Relaxed point defects in Al4SiC4 (P63mc)

Each is one defect in a periodic cell, named by the atoms that it adds and removes. Nearby atoms may have rearranged, and its site needn't be the most stable one. Unless it was free, the lattice is the bulk crystal's, which may come from another functional.

One interstitial Cd atom (Al56C56CdSi14, charge +2), loosely relaxed in r2SCAN:
127
Lattice="-6.5521 -5.6743 0 -8.1901 2.8371 0 -1.638 2.8371 -21.687" pbc="T T T"
Al -11.507 -0.954 -19.933
Al -8.23 -0.953 -19.924
Al -13.142 1.882 -19.929
Al -9.871 1.878 -19.935
Al -6.595 1.882 -19.94
Al -3.32 1.881 -19.929
Al -8.231 4.714 -19.921
C -8.234 -2.849 -19.63
C -13.147 -0.011 -19.615
C -9.872 -0.012 -19.61
C -6.591 -0.008 -19.618
C -11.505 2.826 -19.611
C -8.235 2.818 -19.616
C -4.96 2.827 -19.624
Si -8.24 -2.849 -17.784
Si -13.151 -0.009 -17.763
Si -9.876 -0.009 -17.756
Si -6.595 -0.008 -17.768
Si -11.506 2.826 -17.757
Si -8.246 2.818 -17.764
Si -4.963 2.835 -17.777
C -14.798 -0.965 -17.205
C -11.508 -0.957 -17.165
C -8.217 -0.962 -17.193
C -13.141 1.886 -17.176
C -6.588 1.889 -17.165
C -3.323 1.9 -17.188
C -9.87 1.877 -17.143
Al -14.81 -0.997 -15.278
Al -8.206 -1.016 -15.263
Al -3.362 1.929 -15.251
Al -11.52 -1.001 -15.222
Al -4.957 -0.93 -15.237
Al -9.879 1.852 -15.177
Al -6.55 1.891 -15.221
C -13.308 -0.129 -14.335
C -9.757 -0.092 -14.277
C -3.31 0.103 -14.274
C -8.241 -2.82 -14.246
C -6.526 -0.03 -14.225
C -8.254 2.792 -14.185
C -4.97 2.837 -14.182
Al -9.91 3.925 -13.361
Al -8.087 0.809 -13.348
Al -6.6 -1.954 -13.225
Al -13.205 -1.913 -13.204
Al -9.86 -1.883 -13.204
Cd -11.731 0.781 -13.176
Al -4.913 0.935 -13.2
Al -9.871 1.862 -11.962
C -1.656 0.842 -11.393
C -8.285 0.983 -11.366
C -6.572 -1.911 -11.26
C -9.814 -1.977 -11.247
C -13.084 -1.838 -11.248
C -5.001 0.938 -11.244
C -11.355 1.009 -11.038
Al -8.185 -2.941 -10.875
Al -6.644 0.006 -10.887
Al -4.938 2.83 -10.903
Al -13.077 0.043 -10.825
Al -9.781 -0.167 -10.682
Al -3.381 0.124 -10.682
Al -8.1 2.907 -10.721
Al -6.573 -1.903 -9.065
Al -9.842 -1.979 -8.962
Al -13.074 -1.853 -8.971
Al -5.009 0.958 -8.978
Al -11.462 0.951 -8.93
C -8.183 -2.863 -8.709
C -11.493 -2.849 -8.679
C -9.841 -0.056 -8.666
C -13.118 0.026 -8.692
C -6.601 -0.026 -8.71
C -3.331 0.023 -8.666
Al -8.221 0.94 -8.716
C -8.178 2.846 -8.692
Al -1.657 0.926 -8.635
Si -11.483 -2.853 -6.818
Si -8.19 -2.805 -6.822
Si -4.943 -2.839 -6.829
Si -9.866 -0.042 -6.799
Si -6.557 -0.042 -6.824
Si -3.342 -0.019 -6.797
Si -8.163 2.84 -6.791
C -13.117 -1.899 -6.251
C -11.499 0.929 -6.262
C -8.21 0.931 -6.292
C -1.661 0.938 -6.305
C -9.849 -1.914 -6.248
C -6.573 -1.903 -6.245
C -4.955 0.928 -6.249
Al -13.129 -1.896 -4.282
Al -9.861 -1.909 -4.28
Al -6.584 -1.903 -4.279
Al -3.311 -1.906 -4.289
Al -8.221 0.934 -4.302
Al -4.958 0.936 -4.281
Al -1.672 0.939 -4.309
C -8.221 -2.853 -3.36
C -11.497 -2.849 -3.352
C -4.942 -2.846 -3.352
C -9.855 -0.008 -3.365
C -6.59 -0.009 -3.356
C -3.305 -0.007 -3.369
C -8.225 2.829 -3.374
Al -9.853 -3.796 -2.317
Al -6.586 -3.792 -2.319
Al -11.493 -0.956 -2.316
Al -4.943 -0.958 -2.319
Al -8.221 -0.946 -2.318
Al -1.664 -0.949 -2.325
Al -6.586 1.883 -2.319
C -9.867 -3.788 -0.429
C -6.591 -3.789 -0.432
C -11.504 -0.953 -0.429
C -8.231 -0.953 -0.431
C -4.954 -0.952 -0.432
C -1.678 -0.951 -0.436
C -6.594 1.884 -0.432
Al -11.51 -2.847 -0.068
Al -8.229 -2.846 -0.069
Al -4.954 -2.847 -0.069
Al -9.869 -0.006 -0.068
Al -6.595 -0.008 -0.07
Al -3.317 -0.007 -0.071
Al -0.041 -0.007 -0.063

One interstitial Cd atom (Al56C56CdSi14), loosely relaxed in r2SCAN:
127
Lattice="-6.5521 -5.6743 0 -8.1901 2.8371 0 -1.638 2.8371 -21.687" pbc="T T T"
Al -11.473 -0.946 -19.962
Al -8.2 -0.924 -19.957
Al -13.101 1.898 -19.964
Al -9.849 1.907 -19.964
Al -6.554 1.901 -19.961
Al -3.317 1.883 -20.004
Al -8.19 4.727 -19.945
C -8.221 -2.839 -19.669
C -13.107 0.008 -19.619
C -9.844 0.016 -19.618
C -6.55 0.004 -19.632
C -11.478 2.849 -19.592
C -8.203 2.831 -19.613
C -4.923 2.844 -19.597
Si -8.31 -2.886 -17.886
Si -13.069 0.017 -17.769
Si -9.884 0.04 -17.77
Si -6.516 0.025 -17.786
Si -8.204 2.79 -17.762
Si -11.49 2.853 -17.722
Si -4.918 2.855 -17.728
C -14.695 -0.983 -17.209
C -8.193 -0.872 -17.217
C -11.446 -0.927 -17.127
C -13.108 1.893 -17.12
C -9.839 1.911 -17.114
C -6.551 1.888 -17.137
C -3.29 1.905 -17.096
Cd -7.385 -2.363 -15.665
Al -8.272 -0.067 -15.382
Al -14.052 -1.434 -15.344
Al -11.45 -0.974 -15.13
Al -4.912 -0.95 -15.11
Al -6.465 1.92 -15.118
Al -9.859 1.984 -15.104
Al -3.282 1.891 -15.037
C -3.304 -0.025 -14.175
C -9.857 0.059 -14.172
C -6.536 0.05 -14.152
C -13.072 -0.01 -14.141
C -8.187 2.828 -14.091
C -4.885 2.824 -14.122
C -8.358 -2.928 -13.838
Al -11.481 0.951 -13.164
Al -6.617 -1.952 -13.149
Al -13.057 -1.903 -13.092
Al -9.833 -1.862 -13.119
Al -4.892 0.926 -13.13
Al -8.179 0.982 -13.106
Al -9.787 3.775 -13.108
C -13.103 -1.913 -11.201
C -9.848 -1.888 -11.197
C -6.56 -1.918 -11.227
C -11.473 0.929 -11.244
C -8.189 0.927 -11.21
C -4.916 0.924 -11.223
C -1.637 0.908 -11.193
Al -8.21 -2.859 -10.918
Al -13.107 -0.012 -10.882
Al -9.836 -0.004 -10.87
Al -6.551 -0.028 -10.884
Al -3.277 -0.023 -10.877
Al -8.187 2.818 -10.853
Al -4.91 2.816 -10.866
Al -9.831 -1.899 -9.061
Al -6.567 -1.917 -9.066
Al -1.642 0.932 -9.059
Al -13.101 -1.905 -9.045
Al -11.474 0.932 -9.044
Al -8.189 0.927 -9.047
Al -4.92 0.927 -9.047
C -11.465 -2.854 -8.709
C -8.2 -2.853 -8.709
C -13.11 -0.012 -8.715
C -9.833 -0.006 -8.708
C -6.554 -0.023 -8.715
C -3.28 -0.015 -8.711
C -8.188 2.823 -8.709
Si -11.464 -2.854 -6.864
Si -8.194 -2.854 -6.866
Si -4.918 -2.852 -6.866
Si -9.832 -0.016 -6.864
Si -6.552 -0.023 -6.867
Si -3.278 -0.016 -6.865
Si -8.191 2.821 -6.865
C -13.112 -1.909 -6.265
C -9.837 -1.908 -6.26
C -6.561 -1.912 -6.262
C -11.477 0.929 -6.263
C -8.197 0.926 -6.266
C -4.924 0.927 -6.264
C -1.647 0.925 -6.262
Al -13.119 -1.901 -4.323
Al -9.843 -1.897 -4.321
Al -6.566 -1.899 -4.322
Al -3.295 -1.899 -4.323
Al -8.203 0.938 -4.324
Al -4.929 0.938 -4.323
Al -1.652 0.941 -4.322
C -11.478 -2.842 -3.329
C -8.201 -2.84 -3.328
C -4.926 -2.842 -3.329
C -9.84 -0.002 -3.331
C -6.564 -0.003 -3.329
C -3.288 -0.002 -3.33
C -8.201 2.832 -3.326
Al -9.836 -3.78 -2.345
Al -6.561 -3.78 -2.341
Al -11.475 -0.948 -2.346
Al -8.197 -0.945 -2.346
Al -4.924 -0.947 -2.346
Al -1.65 -0.947 -2.35
Al -6.558 1.889 -2.339
C -9.839 -3.773 -0.436
C -6.564 -3.772 -0.431
C -11.477 -0.942 -0.438
C -8.203 -0.935 -0.437
C -4.928 -0.938 -0.437
C -1.658 -0.941 -0.441
C -6.563 1.897 -0.428
Al -11.478 -2.832 -0.094
Al -8.204 -2.827 -0.101
Al -4.922 -2.831 -0.097
Al -9.843 0.001 -0.118
Al -6.566 0.004 -0.096
Al -3.297 0.012 -0.117
Al -8.206 2.843 -0.107

One interstitial Cd atom (Al56C56CdSi14, charge +1, atomic moments summing to 0.4 μB), loosely relaxed in r2SCAN:
127
Lattice="-6.5521 -5.6743 0 -8.1901 2.8371 0 -1.638 2.8371 -21.687" pbc="T T T"
Al -11.501 -0.947 -19.923
Al -8.225 -0.947 -19.911
Al -13.136 1.887 -19.916
Al -9.867 1.884 -19.922
Al -6.59 1.887 -19.927
Al -3.314 1.887 -19.915
Al -8.226 4.718 -19.907
C -8.228 -2.842 -19.633
C -13.142 -0.006 -19.617
C -9.866 -0.005 -19.607
C -6.584 -0.003 -19.621
C -11.5 2.833 -19.607
C -8.23 2.822 -19.612
C -4.955 2.834 -19.626
Si -8.233 -2.84 -17.782
Si -13.148 -0.004 -17.759
Si -6.586 -0.005 -17.765
Si -8.242 2.822 -17.752
Si -4.958 2.839 -17.773
Si -9.867 0.001 -17.745
Si -11.503 2.832 -17.745
C -14.794 -0.956 -17.212
C -11.505 -0.952 -17.177
C -8.205 -0.956 -17.198
C -13.139 1.887 -17.179
C -6.578 1.888 -17.177
C -3.314 1.914 -17.197
C -9.867 1.885 -17.13
Al -14.793 -1.01 -15.277
Al -8.212 -1.035 -15.259
Al -3.365 1.934 -15.252
Al -11.5 -0.998 -15.225
Al -4.969 -0.917 -15.23
Al -6.555 1.908 -15.223
Al -9.899 1.85 -15.142
C -13.307 -0.101 -14.349
C -9.771 -0.136 -14.332
C -3.354 0.117 -14.326
C -8.203 2.813 -14.253
C -8.233 -2.856 -14.238
C -6.562 -0.017 -14.217
C -4.966 2.845 -14.18
Al -8.162 0.85 -13.358
Al -9.909 3.846 -13.358
Al -6.605 -1.954 -13.24
Al -13.201 -1.903 -13.232
Al -9.852 -1.896 -13.221
Cd -11.715 0.774 -13.166
Al -4.924 0.934 -13.221
Al -9.877 1.862 -11.932
C -6.574 -1.916 -11.263
C -13.084 -1.837 -11.258
C -1.661 0.849 -11.34
C -5.011 0.937 -11.252
C -8.283 0.973 -11.329
C -9.819 -1.982 -11.248
C -11.369 1.001 -11.014
Al -8.187 -2.935 -10.888
Al -6.646 -0.002 -10.913
Al -4.942 2.826 -10.926
Al -13.081 0.04 -10.834
Al -9.793 -0.175 -10.687
Al -3.401 0.117 -10.686
Al -8.092 2.903 -10.735
Al -6.577 -1.905 -9.074
Al -9.844 -1.988 -8.976
Al -13.074 -1.856 -8.983
Al -5.018 0.955 -8.985
Al -11.467 0.947 -8.936
Al -8.218 0.931 -8.784
C -11.496 -2.853 -8.675
C -8.185 -2.861 -8.698
C -9.842 -0.062 -8.664
C -13.124 0.02 -8.687
C -6.6 -0.034 -8.698
C -3.335 0.023 -8.664
Al -1.657 0.926 -8.727
C -8.177 2.839 -8.695
Si -11.488 -2.857 -6.817
Si -8.193 -2.824 -6.822
Si -4.947 -2.841 -6.83
Si -9.862 -0.048 -6.804
Si -6.563 -0.046 -6.824
Si -3.336 -0.014 -6.802
Si -8.171 2.832 -6.803
C -11.497 0.927 -6.259
C -8.215 0.926 -6.282
C -1.66 0.927 -6.291
C -13.123 -1.901 -6.246
C -9.852 -1.921 -6.241
C -6.578 -1.909 -6.235
C -4.956 0.924 -6.24
Al -13.132 -1.898 -4.283
Al -9.861 -1.911 -4.279
Al -6.585 -1.904 -4.277
Al -3.31 -1.906 -4.291
Al -8.222 0.933 -4.301
Al -4.956 0.935 -4.279
Al -1.67 0.936 -4.305
C -8.221 -2.854 -3.35
C -9.855 -0.009 -3.357
C -3.304 -0.008 -3.359
C -8.222 2.827 -3.363
C -11.498 -2.847 -3.344
C -4.941 -2.846 -3.346
C -6.589 -0.009 -3.347
Al -9.852 -3.793 -2.312
Al -6.584 -3.792 -2.314
Al -11.492 -0.953 -2.31
Al -4.94 -0.956 -2.313
Al -8.22 -0.945 -2.312
Al -1.663 -0.949 -2.319
Al -6.583 1.883 -2.312
C -9.863 -3.783 -0.425
C -6.586 -3.784 -0.427
C -11.499 -0.947 -0.424
C -8.227 -0.949 -0.424
C -4.95 -0.947 -0.428
C -1.674 -0.947 -0.432
C -6.589 1.888 -0.427
Al -11.506 -2.841 -0.059
Al -8.225 -2.842 -0.06
Al -4.949 -2.841 -0.06
Al -9.865 0 -0.058
Al -6.59 -0.004 -0.059
Al -3.312 -0.002 -0.061
Al -0.036 -0.003 -0.054
